Relaxed structures: Fm-3m SrO(100) on Ia-3 Gd2O3(110)

12 cells of SrO(100) on 2 of Gd2O3(110), with [010] along [001]; the film is strained by +4.1% and −1.9% in the plane and −0.2% along its normal. The learned potential PET-MAD placed the film on the substrate, for up to three pairs of terminations. DFT then relaxed up to 6 Å on each side of the interface, with the rest of the substrate held and the rest of the film rigid, and the same atoms of each slab alone.

The interface (80 Gd, 204 O and 84 Sr atoms), relaxed in r2SCAN+rVV10:
368
Lattice="6.1873 8.7502 0 -12.3746 8.7502 0 0 0 48" pbc="T T F"
O 0.876 4.303 6.538
O -2.218 13.053 6.538
O -8.52 11.083 6.604
O 0.761 11.083 6.604
Gd -8.03 8.959 6.737
Gd 1.25 8.959 6.737
O -2.565 5.975 6.769
O -6.801 7.079 6.817
O 2.48 7.079 6.817
O -5.659 14.725 6.769
Gd 1.564 2.264 6.912
Gd -4.621 6.597 6.927
Gd 4.66 6.597 6.927
Gd -1.53 11.014 6.912
O -0.645 2.017 7.109
Gd -1.237 4.229 7.073
O -10.089 8.773 7.138
O -0.808 8.773 7.138
O -3.738 10.767 7.109
Gd -4.33 12.979 7.073
Gd -7.53 5.41 8.231
Gd 1.751 5.41 8.231
O -3.969 7.934 8.445
O 5.312 7.934 8.445
O -5.194 5.288 8.508
Gd -1.749 7.345 8.521
O -7.052 9.601 8.52
O 2.229 9.601 8.52
O -8.288 14.038 8.508
Gd -4.843 16.096 8.521
Gd -7.906 11.785 8.613
Gd 1.375 11.785 8.613
O -2.598 3.417 8.743
O -5.691 12.168 8.743
Gd -1.718 1.28 8.844
O 2.132 3.162 8.812
O -0.466 5.474 8.756
Gd -4.812 10.03 8.844
O -0.961 11.912 8.812
O -3.559 14.224 8.756
O -7.184 6.539 10.236
O 2.097 6.539 10.236
O -10.02 8.64 10.156
O -0.739 8.64 10.156
Gd -4.848 6.729 10.281
Gd 4.433 6.729 10.281
O -0.471 2.337 10.414
O -3.565 11.087 10.414
Gd -1.538 4.38 10.495
Gd -7.742 8.751 10.506
Gd 1.539 8.751 10.506
Gd -4.632 13.13 10.495
O -2.618 6.421 10.555
O -5.712 15.171 10.555
Gd -10.624 10.786 10.721
Gd -1.343 10.786 10.721
O -8.28 10.966 10.73
O 1.001 10.966 10.73
O -5.444 8.827 10.813
O 3.837 8.827 10.813
Gd -10.634 7.519 12.095
Gd -1.353 7.519 12.095
O -2.605 3.268 12.166
O -5.177 5.64 12.179
O -5.699 12.018 12.166
O -8.271 14.39 12.179
Gd -1.353 1.368 12.332
O -0.489 5.318 12.261
Gd -7.54 5.743 12.332
Gd 1.741 5.743 12.332
Gd -4.447 10.118 12.332
O -3.582 14.069 12.261
O 2.083 3.5 12.404
O -1.01 12.25 12.404
O -8.425 7.937 12.486
O 0.856 7.937 12.486
O -11.519 9.571 12.498
O -2.238 9.571 12.498
Gd -4.835 3.418 12.57
Gd -7.928 12.169 12.57
O -5.331 8.743 13.907
O 3.95 8.743 13.907
Gd -1.741 4.512 13.989
O -2.355 6.801 14.002
Gd -4.835 13.262 13.989
O -5.448 15.552 14.002
O -8.542 10.623 14.133
O 0.739 10.623 14.133
Gd 1.547 2.188 14.227
Gd -4.641 6.563 14.227
Gd 4.641 6.563 14.227
Gd -1.547 10.938 14.227
O -0.739 2.502 14.321
O -3.833 11.252 14.321
O -3.95 4.383 14.546
O -6.926 6.324 14.452
O 2.355 6.324 14.452
Gd -7.54 8.613 14.464
Gd 1.741 8.613 14.464
O -7.043 13.133 14.546
Gd -1.353 0.957 15.884
Gd -4.447 9.707 15.884
O 2.238 3.554 15.955
O -0.856 5.189 15.968
O -11.365 9.626 16.05
O -2.084 9.626 16.05
O -0.856 12.304 15.955
O -3.95 13.939 15.968
Gd -1.741 7.382 16.121
Gd -7.928 11.757 16.121
Gd 1.353 11.757 16.121
Gd -4.835 16.132 16.121
O -8.792 7.807 16.193
O 0.489 7.807 16.193
O -4.104 7.485 16.275
O 5.177 7.485 16.275
O -6.676 9.857 16.288
O 2.605 9.857 16.288
Gd -7.928 5.606 16.359
Gd 1.353 5.606 16.359
O -3.833 4.3 17.697
O -6.926 13.05 17.697
O -1.01 2.14 17.791
Gd 1.353 2.325 17.778
O -4.104 10.891 17.791
Gd -1.741 11.075 17.778
O -6.676 6.7 17.921
O 2.605 6.7 17.921
Gd -1.547 4.375 18.016
Gd -7.734 8.75 18.016
Gd 1.547 8.75 18.016
Gd -4.641 13.125 18.016
O -8.792 10.8 18.11
O 0.489 10.8 18.11
O -2.084 6.61 18.241
O -5.177 15.36 18.241
O 0.739 4.45 18.335
Gd -4.447 6.426 18.253
O -2.355 13.201 18.335
Gd -7.54 15.176 18.253
O 0.445 7.617 19.735
O -8.788 7.657 19.749
O -2.098 9.941 19.716
Gd -7.511 11.932 19.677
Gd 1.738 11.866 19.676
O -6.664 9.709 19.811
O -11.355 10.002 19.757
Gd -1.337 1.352 19.899
Gd 1.799 5.74 19.869
Gd -7.559 5.752 19.904
O 2.597 9.648 19.87
Gd -4.475 10.113 19.874
O -2.244 3.538 20.015
O -5.372 5.14 20.034
O -4.13 7.843 20.001
O 5.201 7.881 19.99
Gd -11.019 7.797 20.137
Gd -1.803 7.751 20.147
O -5.291 12.368 20.114
O -8.378 13.992 20.108
O 0.912 4.349 21.443
Gd 1.266 8.778 21.548
O 0.628 11.018 21.507
O -8.5 11.21 21.537
O -2.207 13.102 21.504
Gd -7.835 8.926 21.601
O -2.43 6.174 21.7
Gd -1.633 10.885 21.749
Gd -4.732 6.406 21.847
O 2.339 6.851 21.844
Gd -10.757 10.956 21.823
O -5.452 15.071 21.821
O -6.928 6.85 21.904
O -0.72 1.979 22.021
Gd -1.406 4.154 22.009
Gd 4.643 6.706 21.98
O -3.857 10.713 21.958
O -10.042 8.828 22.123
Gd -4.408 13.092 22.175
O -0.98 8.626 22.289
Gd 1.705 5.249 23.271
O -2.898 3.334 23.418
O -6.883 9.741 23.439
Gd -1.266 13.967 23.427
O -5.229 4.935 23.478
O -4.081 7.809 23.513
Gd -1.97 7.063 23.599
O 5.471 8.179 23.597
O 2.171 9.393 23.555
Gd 1.064 11.437 23.605
Gd -7.795 11.92 23.628
O -8.339 14.079 23.625
Gd -4.743 16.35 23.62
O -0.492 5.393 23.734
Gd -4.741 9.919 23.738
Gd 4.194 10.106 23.795
O -1.212 11.741 23.763
O -10.103 11.871 23.795
O -5.529 12.181 23.855
O -3.371 14.619 23.858
Sr -5.124 7.382 25.926
O -10.723 8.034 25.893
O -3.624 9.716 25.896
Sr -6.176 14.451 25.933
O -2.287 2.026 26.016
Sr -0.778 4.44 26.022
O -2.706 6.26 26.03
O -6.689 5.251 26.106
Sr 2.205 8.739 26.112
O 0.421 10.594 26.108
Sr -1.983 11.807 26.09
O -7.737 12.281 26.125
Sr -4.381 4.017 26.154
Sr -9.269 10.252 26.152
Sr 2.819 5.206 26.281
Sr -8.756 6.596 26.269
O 0.727 6.701 26.277
Sr -0.322 0.618 26.4
Sr -1.294 8.265 26.384
O -7.163 8.716 26.393
Sr -5.587 11.169 26.401
O 0.975 2.774 26.48
O 4.229 7.228 26.457
O -4.091 13.159 26.521
O -4.43 3.838 28.623
Sr -2.411 2.26 28.692
O -0.939 4.478 28.732
Sr -6.578 5.231 28.7
Sr -2.919 5.973 28.715
O -4.978 7.366 28.699
O -1.393 8.184 28.713
Sr -7.102 8.801 28.748
O -9.199 10.232 28.749
Sr 0.223 10.41 28.7
O -1.902 11.699 28.734
O -0.397 0.731 28.828
Sr 1.142 2.993 28.796
O 2.706 5.142 28.771
O -8.667 6.624 28.808
Sr 0.678 6.632 28.763
Sr 4.254 7.338 28.812
Sr -10.705 8.05 28.815
O 2.182 8.875 28.751
Sr -3.512 9.585 28.762
O -5.565 11 28.827
Sr -7.632 12.452 28.801
Sr -3.996 13.223 28.833
O -6.09 14.618 28.768
Sr -0.388 0.804 31.322
O -2.45 2.262 31.322
O 1.159 2.991 31.322
Sr -4.513 3.72 31.322
Sr -0.903 4.45 31.322
O -6.575 5.179 31.322
Sr 2.706 5.179 31.322
O -2.966 5.908 31.322
Sr -8.638 6.637 31.322
O 0.644 6.637 31.322
Sr -5.028 7.366 31.322
O 4.253 7.366 31.322
O -10.7 8.095 31.322
Sr -1.419 8.095 31.322
O -7.091 8.825 31.322
Sr 2.19 8.825 31.322
O -3.481 9.554 31.322
Sr -9.153 10.283 31.322
O 0.128 10.283 31.322
Sr -5.544 11.012 31.322
Sr -1.935 11.741 31.322
O -7.606 12.471 31.322
O -3.997 13.2 31.322
Sr -6.059 14.658 31.322
O -0.388 0.804 33.89
Sr -2.45 2.262 33.89
Sr 1.159 2.991 33.89
O -4.513 3.72 33.89
O -0.903 4.45 33.89
Sr -6.575 5.179 33.89
O 2.706 5.179 33.89
Sr -2.966 5.908 33.89
O -8.638 6.637 33.89
Sr 0.644 6.637 33.89
O -5.028 7.366 33.89
Sr 4.253 7.366 33.89
Sr -10.7 8.095 33.89
O -1.419 8.095 33.89
Sr -7.091 8.825 33.89
O 2.19 8.825 33.89
Sr -3.481 9.554 33.89
O -9.153 10.283 33.89
Sr 0.128 10.283 33.89
O -5.544 11.012 33.89
O -1.935 11.741 33.89
Sr -7.606 12.471 33.89
Sr -3.997 13.2 33.89
O -6.059 14.658 33.89
Sr -0.388 0.804 36.458
O -2.45 2.262 36.458
O 1.159 2.991 36.458
Sr -4.513 3.72 36.458
Sr -0.903 4.45 36.458
O -6.575 5.179 36.458
Sr 2.706 5.179 36.458
O -2.966 5.908 36.458
Sr -8.638 6.637 36.458
O 0.644 6.637 36.458
Sr -5.028 7.366 36.458
O 4.253 7.366 36.458
O -10.7 8.095 36.458
Sr -1.419 8.095 36.458
O -7.091 8.825 36.458
Sr 2.19 8.825 36.458
O -3.481 9.554 36.458
Sr -9.153 10.283 36.458
O 0.128 10.283 36.458
Sr -5.544 11.012 36.458
Sr -1.935 11.741 36.458
O -7.606 12.471 36.458
O -3.997 13.2 36.458
Sr -6.059 14.658 36.458
O -0.392 0.8 39.028
Sr -2.448 2.267 39.026
Sr 1.161 2.996 39.026
O -4.516 3.717 39.028
O -0.907 4.446 39.028
Sr -6.573 5.184 39.026
O 2.702 5.175 39.028
Sr -2.963 5.913 39.026
O -8.641 6.634 39.028
Sr 0.646 6.642 39.026
O -5.032 7.363 39.028
Sr 4.255 7.371 39.026
Sr -10.698 8.1 39.026
O -1.423 8.092 39.028
Sr -7.088 8.829 39.026
O 2.187 8.821 39.028
Sr -3.479 9.559 39.026
O -9.157 10.28 39.028
Sr 0.13 10.288 39.026
O -5.548 11.009 39.028
O -1.938 11.738 39.028
Sr -7.604 12.475 39.026
Sr -3.995 13.205 39.026
O -6.063 14.655 39.028
O -2.453 2.254 41.496
O 1.156 2.984 41.496
O -6.578 5.171 41.496
O -2.969 5.9 41.496
O 0.64 6.629 41.496
O 4.25 7.359 41.496
O -10.703 8.088 41.496
O -7.094 8.817 41.496
O -3.485 9.546 41.496
O 0.125 10.275 41.496
O -7.61 12.463 41.496
O -4 13.192 41.496
Sr -0.388 0.803 41.561
Sr -4.513 3.72 41.561
Sr -0.903 4.449 41.561
Sr 2.706 5.178 41.561
Sr -8.637 6.637 41.561
Sr -5.028 7.366 41.561
Sr -1.419 8.095 41.561
Sr 2.19 8.824 41.561
Sr -9.153 10.283 41.561
Sr -5.544 11.012 41.561
Sr -1.934 11.741 41.561
Sr -6.059 14.658 41.561

The strained slab of Fm-3m SrO(100) alone (84 O and 84 Sr atoms), relaxed in r2SCAN+rVV10:
168
Lattice="6.1873 8.7502 0 -12.3746 8.7502 0 0 0 28.8" pbc="T T F"
Sr -0.388 0.803 6.74
Sr -4.513 3.72 6.74
Sr -0.904 4.449 6.74
Sr 2.705 5.178 6.74
Sr -8.638 6.636 6.74
Sr -5.029 7.365 6.74
Sr -1.42 8.095 6.74
Sr 2.19 8.824 6.74
Sr -9.154 10.282 6.74
Sr -5.545 11.011 6.74
Sr -1.935 11.74 6.74
Sr -6.06 14.657 6.74
O -2.453 2.257 6.798
O 1.157 2.986 6.798
O -6.578 5.174 6.798
O -2.968 5.903 6.798
O 0.641 6.632 6.798
O 4.25 7.362 6.798
O -10.703 8.091 6.798
O -7.093 8.82 6.798
O -3.484 9.549 6.798
O 0.125 10.278 6.798
O -7.609 12.466 6.798
O -4 13.195 6.798
O -0.389 0.803 9.248
O -4.514 3.719 9.248
O -0.904 4.449 9.248
O 2.705 5.178 9.248
O -8.639 6.636 9.248
O -5.029 7.365 9.248
O -1.42 8.094 9.248
O 2.189 8.824 9.248
O -9.154 10.282 9.248
O -5.545 11.011 9.248
O -1.936 11.74 9.248
O -6.061 14.657 9.248
Sr -2.452 2.261 9.274
Sr 1.158 2.99 9.274
Sr -6.576 5.177 9.274
Sr -2.967 5.906 9.274
Sr 0.642 6.636 9.274
Sr 4.251 7.365 9.274
Sr -10.701 8.094 9.274
Sr -7.092 8.823 9.274
Sr -3.483 9.552 9.274
Sr 0.127 10.282 9.274
Sr -7.608 12.469 9.274
Sr -3.998 13.198 9.274
Sr -0.388 0.803 11.832
O -2.451 2.261 11.832
O 1.158 2.99 11.832
Sr -4.513 3.719 11.832
Sr -0.904 4.449 11.832
O -6.576 5.178 11.832
Sr 2.705 5.178 11.832
O -2.967 5.907 11.832
Sr -8.638 6.636 11.832
O 0.643 6.636 11.832
Sr -5.029 7.365 11.832
O 4.252 7.365 11.832
O -10.701 8.094 11.832
Sr -1.42 8.094 11.832
O -7.091 8.824 11.832
Sr 2.19 8.824 11.832
O -3.482 9.553 11.832
Sr -9.154 10.282 11.832
O 0.127 10.282 11.832
Sr -5.544 11.011 11.832
Sr -1.935 11.74 11.832
O -7.607 12.47 11.832
O -3.998 13.199 11.832
Sr -6.06 14.657 11.832
O -0.388 0.803 14.4
Sr -2.451 2.261 14.4
Sr 1.158 2.99 14.4
O -4.513 3.719 14.4
O -0.904 4.449 14.4
Sr -6.576 5.178 14.4
O 2.705 5.178 14.4
Sr -2.967 5.907 14.4
O -8.638 6.636 14.4
Sr 0.643 6.636 14.4
O -5.029 7.365 14.4
Sr 4.252 7.365 14.4
Sr -10.701 8.094 14.4
O -1.42 8.094 14.4
Sr -7.091 8.824 14.4
O 2.19 8.824 14.4
Sr -3.482 9.553 14.4
O -9.154 10.282 14.4
Sr 0.127 10.282 14.4
O -5.544 11.011 14.4
O -1.935 11.74 14.4
Sr -7.607 12.47 14.4
Sr -3.998 13.199 14.4
O -6.06 14.657 14.4
Sr -0.388 0.803 16.968
O -2.451 2.261 16.968
O 1.158 2.99 16.968
Sr -4.513 3.719 16.968
Sr -0.904 4.449 16.968
O -6.576 5.178 16.968
Sr 2.705 5.178 16.968
O -2.967 5.907 16.968
Sr -8.638 6.636 16.968
O 0.643 6.636 16.968
Sr -5.029 7.365 16.968
O 4.252 7.365 16.968
O -10.701 8.094 16.968
Sr -1.42 8.094 16.968
O -7.091 8.824 16.968
Sr 2.19 8.824 16.968
O -3.482 9.553 16.968
Sr -9.154 10.282 16.968
O 0.127 10.282 16.968
Sr -5.544 11.011 16.968
Sr -1.935 11.74 16.968
O -7.607 12.47 16.968
O -3.998 13.199 16.968
Sr -6.06 14.657 16.968
O -0.392 0.799 19.539
Sr -2.449 2.266 19.537
Sr 1.161 2.995 19.537
O -4.517 3.716 19.539
O -0.908 4.445 19.539
Sr -6.573 5.183 19.537
O 2.701 5.174 19.539
Sr -2.964 5.912 19.537
O -8.642 6.633 19.539
Sr 0.645 6.641 19.537
O -5.033 7.362 19.539
Sr 4.255 7.37 19.537
Sr -10.698 8.099 19.537
O -1.423 8.091 19.539
Sr -7.089 8.828 19.537
O 2.186 8.82 19.539
Sr -3.48 9.557 19.537
O -9.158 10.279 19.539
Sr 0.13 10.287 19.537
O -5.548 11.008 19.539
O -1.939 11.737 19.539
Sr -7.605 12.474 19.537
Sr -3.995 13.204 19.537
O -6.064 14.654 19.539
O -2.454 2.253 22.006
O 1.155 2.982 22.006
O -6.579 5.17 22.006
O -2.97 5.899 22.006
O 0.64 6.628 22.006
O 4.249 7.358 22.006
O -10.704 8.087 22.006
O -7.095 8.816 22.006
O -3.485 9.545 22.006
O 0.124 10.274 22.006
O -7.61 12.462 22.006
O -4.001 13.191 22.006
Sr -0.388 0.802 22.072
Sr -4.513 3.719 22.072
Sr -0.904 4.448 22.072
Sr 2.705 5.177 22.072
Sr -8.638 6.636 22.072
Sr -5.029 7.365 22.072
Sr -1.42 8.094 22.072
Sr 2.19 8.823 22.072
Sr -9.154 10.282 22.072
Sr -5.545 11.011 22.072
Sr -1.935 11.74 22.072
Sr -6.06 14.657 22.072

The interface (80 Gd, 204 O and 84 Sr atoms), relaxed in r2SCAN+rVV10:
368
Lattice="6.1873 8.7502 0 -12.3746 8.7502 0 0 0 48" pbc="T T F"
O -7.148 9.618 6.543
O 2.133 9.618 6.543
Gd 1.771 5.185 6.615
O -3.78 8.121 6.583
O 5.501 8.121 6.583
Gd -1.323 13.935 6.615
O -5.309 5.198 6.662
O -8.402 13.948 6.662
O -0.416 5.6 6.773
Gd -1.784 7.336 6.814
Gd -7.927 11.725 6.81
Gd 1.354 11.725 6.81
O -3.51 14.35 6.773
Gd -4.878 16.086 6.814
O 2.098 3.131 6.887
O -2.712 3.303 6.949
O -0.996 11.882 6.887
O -5.806 12.053 6.949
Gd -4.987 9.948 6.966
Gd 4.294 9.948 6.966
O -10.045 8.646 8.142
O -0.764 8.646 8.142
Gd -4.83 6.703 8.162
Gd 4.451 6.703 8.162
O -7.197 6.516 8.284
O 2.084 6.516 8.284
O -0.491 2.303 8.435
Gd -1.507 4.33 8.399
O -3.585 11.053 8.435
Gd -4.601 13.081 8.399
Gd -7.763 8.736 8.463
Gd 1.518 8.736 8.463
O -2.595 6.398 8.57
O -5.688 15.149 8.57
Gd -10.669 10.774 8.743
Gd -1.388 10.774 8.743
O -5.512 8.861 8.808
O 3.769 8.861 8.808
O -8.318 10.929 8.81
O 0.962 10.929 8.81
O -2.601 3.291 10.207
O -5.173 5.671 10.184
Gd -1.333 7.495 10.165
O -5.694 12.041 10.207
O -8.266 14.421 10.184
Gd -4.427 16.245 10.165
O -0.475 5.331 10.295
O -3.569 14.081 10.295
Gd -1.362 1.392 10.372
O 2.074 3.515 10.443
Gd -7.538 5.739 10.381
Gd 1.743 5.739 10.381
Gd -4.455 10.142 10.372
O -1.02 12.266 10.443
O -8.447 7.917 10.528
O 0.834 7.917 10.528
O -11.51 9.545 10.544
O -2.229 9.545 10.544
Gd -4.825 3.442 10.603
Gd -7.919 12.193 10.603
O -5.331 8.743 11.892
O 3.95 8.743 11.892
Gd -1.741 4.512 11.974
O -2.355 6.801 11.987
Gd -4.835 13.262 11.974
O -5.448 15.552 11.987
O -8.542 10.623 12.117
O 0.739 10.623 12.117
Gd 1.547 2.188 12.212
Gd -4.641 6.563 12.212
Gd 4.641 6.563 12.212
Gd -1.547 10.938 12.212
O -0.739 2.502 12.306
O -3.833 11.252 12.306
O -6.926 6.324 12.437
O 2.355 6.324 12.437
Gd -7.54 8.613 12.449
Gd 1.741 8.613 12.449
O -3.95 4.383 12.531
O -7.043 13.133 12.531
Gd -1.353 0.957 13.868
O 2.238 3.554 13.94
Gd -4.447 9.707 13.868
O -0.856 12.304 13.94
O -0.856 5.189 13.953
O -11.365 9.626 14.034
O -2.084 9.626 14.034
O -3.95 13.939 13.953
Gd -1.741 7.382 14.106
Gd -7.928 11.757 14.106
Gd 1.353 11.757 14.106
Gd -4.835 16.132 14.106
O -8.792 7.807 14.178
O 0.489 7.807 14.178
Gd -7.928 5.606 14.344
Gd 1.353 5.606 14.344
O -4.104 7.485 14.259
O 5.177 7.485 14.259
O -6.676 9.857 14.272
O 2.605 9.857 14.272
O -3.833 4.3 15.681
O -6.926 13.05 15.681
O -1.01 2.14 15.776
Gd 1.353 2.325 15.763
O -4.104 10.891 15.776
Gd -1.741 11.075 15.763
O -6.676 6.7 15.906
O 2.605 6.7 15.906
Gd -1.547 4.375 16
Gd -7.734 8.75 16
Gd 1.547 8.75 16
Gd -4.641 13.125 16
O -8.792 10.8 16.095
O 0.489 10.8 16.095
Gd -4.447 6.426 16.238
O -2.084 6.61 16.226
Gd -7.54 15.176 16.238
O -5.177 15.36 16.226
O 0.739 4.45 16.32
O -2.355 13.201 16.32
Gd -4.447 3.144 17.657
O -8.792 7.643 17.729
O 0.489 7.643 17.729
O -11.364 10.015 17.742
O -2.083 10.015 17.742
Gd -7.54 11.894 17.657
O -6.676 9.694 17.823
O 2.605 9.693 17.823
Gd -1.353 1.368 17.895
Gd -7.54 5.743 17.895
Gd 1.741 5.743 17.895
Gd -4.447 10.118 17.895
O -2.238 3.562 18.048
O -4.104 7.875 17.967
O 5.177 7.875 17.967
O -5.331 12.312 18.048
O -5.331 5.196 18.061
Gd -11.022 7.794 18.133
Gd -1.741 7.794 18.133
O -8.425 13.946 18.061
O 0.813 4.38 19.482
Gd -7.947 8.894 19.473
O -8.578 11.169 19.499
O -2.213 13.108 19.454
Gd 1.352 8.895 19.596
O 0.763 11.175 19.605
O -2.371 6.245 19.747
Gd 4.625 6.58 19.729
O -5.446 15 19.678
Gd 1.519 2.198 19.79
Gd -4.634 6.567 19.834
Gd -1.518 10.909 19.791
O -6.941 6.896 19.889
O 2.352 6.871 19.878
O -0.755 1.949 20.041
O -3.817 10.704 20.029
Gd -4.399 12.991 19.957
Gd -1.377 4.224 20.057
O -10.143 8.769 20.087
O -0.875 8.723 20.161
O -6.933 9.638 21.339
Gd -7.496 5.329 21.448
Gd 1.757 5.331 21.474
O 5.288 7.948 21.465
O -8.259 14.02 21.521
O -5.197 5.235 21.615
O -3.976 7.915 21.65
O 2.243 9.562 21.583
Gd -7.895 11.813 21.574
O -5.661 12.256 21.717
Gd -4.863 16.16 21.664
O 2.175 3.1 21.808
Gd 1.359 11.724 21.808
O -1.03 11.859 21.834
O -3.592 14.25 21.812
O -2.551 3.38 21.907
O -0.471 5.466 21.917
Gd -1.788 7.339 21.862
Gd -4.773 10.023 22.026
Gd -1.674 1.256 22.082
Gd 4.431 6.789 23.131
O -9.966 8.674 23.14
Gd -7.69 8.728 23.126
O -7.206 6.545 23.291
O 2.12 6.515 23.328
O -0.867 8.724 23.331
Gd -4.696 13.255 23.346
Gd -4.936 6.734 23.432
O -5.791 15.166 23.532
O -0.234 2.325 23.554
Gd -1.385 4.318 23.567
Gd 1.539 8.674 23.594
O -8.115 10.983 23.625
O -3.664 11.248 23.559
O -2.805 6.043 23.712
Gd -10.346 10.673 23.745
Gd -1.422 10.796 23.713
O -5.579 8.841 23.826
O 0.854 10.887 23.839
O 3.785 8.798 23.857
Sr -4.851 16.296 25.775
O -1.194 4.15 25.886
Sr -3.823 9.148 25.908
O -5.272 6.872 26.002
O -9.701 9.907 25.963
Sr 3.406 10.503 25.985
O -1.968 11.309 25.97
Sr 0.408 6.226 26.131
O 1.819 8.392 26.051
Sr -7.904 11.993 26.063
Sr -0.614 13.517 26.14
Sr -7.205 8.448 26.219
O -6.393 14.023 26.218
O -2.918 14.721 26.246
O 2.285 4.552 26.288
Sr -3.191 5.566 26.252
Sr 3.981 7.012 26.288
Sr 0.615 2.516 26.384
O -4.611 3.489 26.436
O -1.653 7.793 26.432
O 5.486 9.007 26.425
Sr -0.124 9.788 26.409
O -5.832 10.53 26.438
Sr -4.258 12.609 26.407
O -7.384 8.346 28.642
Sr 2.416 4.684 28.727
O 0.364 6.178 28.699
Sr -5.287 6.919 28.745
O 3.925 6.898 28.714
O -3.779 9.124 28.746
Sr -9.498 9.8 28.68
O 3.457 10.546 28.713
O -0.682 13.497 28.698
Sr -6.34 14.208 28.721
Sr -2.768 14.952 28.698
O 0.8 2.536 28.789
Sr -1.237 4.016 28.793
O -3.219 5.51 28.816
Sr -1.733 7.654 28.782
Sr 1.908 8.377 28.792
Sr 5.518 9.061 28.79
O -0.125 9.861 28.818
Sr -5.859 10.545 28.808
Sr -2.201 11.268 28.789
O -7.949 11.955 28.751
Sr 1.426 12.052 28.765
O -4.262 12.702 28.781
O -4.796 16.373 28.79
Sr 0.862 2.529 31.317
O -1.201 3.988 31.317
O 2.408 4.717 31.317
Sr -3.263 5.446 31.317
Sr 0.346 6.175 31.317
O -5.326 6.904 31.317
Sr 3.955 6.904 31.317
O -1.716 7.634 31.317
Sr -7.388 8.363 31.317
O 1.893 8.363 31.317
Sr -3.779 9.092 31.317
O 5.502 9.092 31.317
O -9.451 9.821 31.317
Sr -0.17 9.821 31.317
O -5.841 10.55 31.317
Sr 3.44 10.55 31.317
O -2.232 11.28 31.317
Sr -7.904 12.009 31.317
O 1.377 12.009 31.317
Sr -4.295 12.738 31.317
Sr -0.685 13.467 31.317
O -6.357 14.196 31.317
O -2.748 14.925 31.317
Sr -4.81 16.384 31.317
O 0.862 2.529 33.885
Sr -1.201 3.988 33.885
Sr 2.408 4.717 33.885
O -3.263 5.446 33.885
O 0.346 6.175 33.885
Sr -5.326 6.904 33.885
O 3.955 6.904 33.885
Sr -1.716 7.634 33.885
O -7.388 8.363 33.885
Sr 1.893 8.363 33.885
O -3.779 9.092 33.885
Sr 5.502 9.092 33.885
Sr -9.451 9.821 33.885
O -0.17 9.821 33.885
Sr -5.841 10.55 33.885
O 3.44 10.55 33.885
Sr -2.232 11.28 33.885
O -7.904 12.009 33.885
Sr 1.377 12.009 33.885
O -4.295 12.738 33.885
O -0.685 13.467 33.885
Sr -6.357 14.196 33.885
Sr -2.748 14.925 33.885
O -4.81 16.384 33.885
Sr 0.862 2.529 36.453
O -1.201 3.988 36.453
O 2.408 4.717 36.453
Sr -3.263 5.446 36.453
Sr 0.346 6.175 36.453
O -5.326 6.904 36.453
Sr 3.955 6.904 36.453
O -1.716 7.634 36.453
Sr -7.388 8.363 36.453
O 1.893 8.363 36.453
Sr -3.779 9.092 36.453
O 5.502 9.092 36.453
O -9.451 9.821 36.453
Sr -0.17 9.821 36.453
O -5.841 10.55 36.453
Sr 3.44 10.55 36.453
O -2.232 11.28 36.453
Sr -7.904 12.009 36.453
O 1.377 12.009 36.453
Sr -4.295 12.738 36.453
Sr -0.685 13.467 36.453
O -6.357 14.196 36.453
O -2.748 14.925 36.453
Sr -4.81 16.384 36.453
O 0.858 2.526 39.024
Sr -1.198 3.992 39.022
Sr 2.411 4.722 39.022
O -3.267 5.443 39.024
O 0.342 6.172 39.024
Sr -5.323 6.909 39.022
O 3.952 6.901 39.024
Sr -1.714 7.638 39.022
O -7.392 8.359 39.024
Sr 1.895 8.367 39.022
O -3.783 9.088 39.024
Sr 5.505 9.097 39.022
Sr -9.448 9.826 39.022
O -0.173 9.818 39.024
O 3.436 10.547 39.024
Sr -5.839 10.555 39.022
Sr -2.23 11.284 39.022
O -7.908 12.005 39.024
Sr 1.38 12.013 39.022
O -4.298 12.735 39.024
O -0.689 13.464 39.024
Sr -6.355 14.201 39.022
Sr -2.745 14.93 39.022
O -4.814 16.38 39.024
O -1.204 3.98 41.492
O 2.405 4.709 41.492
O -5.329 6.897 41.492
O -1.72 7.626 41.492
O 1.89 8.355 41.492
O 5.499 9.084 41.492
O -9.454 9.813 41.492
O -5.845 10.543 41.492
O -2.235 11.272 41.492
O 1.374 12.001 41.492
O -6.36 14.189 41.492
O -2.751 14.918 41.492
Sr 0.862 2.529 41.557
Sr -3.263 5.446 41.557
Sr 0.346 6.175 41.557
Sr 3.955 6.904 41.557
Sr -7.388 8.363 41.557
Sr -3.779 9.092 41.557
Sr -0.17 9.821 41.557
Sr 3.44 10.55 41.557
Sr -7.904 12.008 41.557
Sr -4.295 12.738 41.557
Sr -0.685 13.467 41.557
Sr -4.81 16.383 41.557
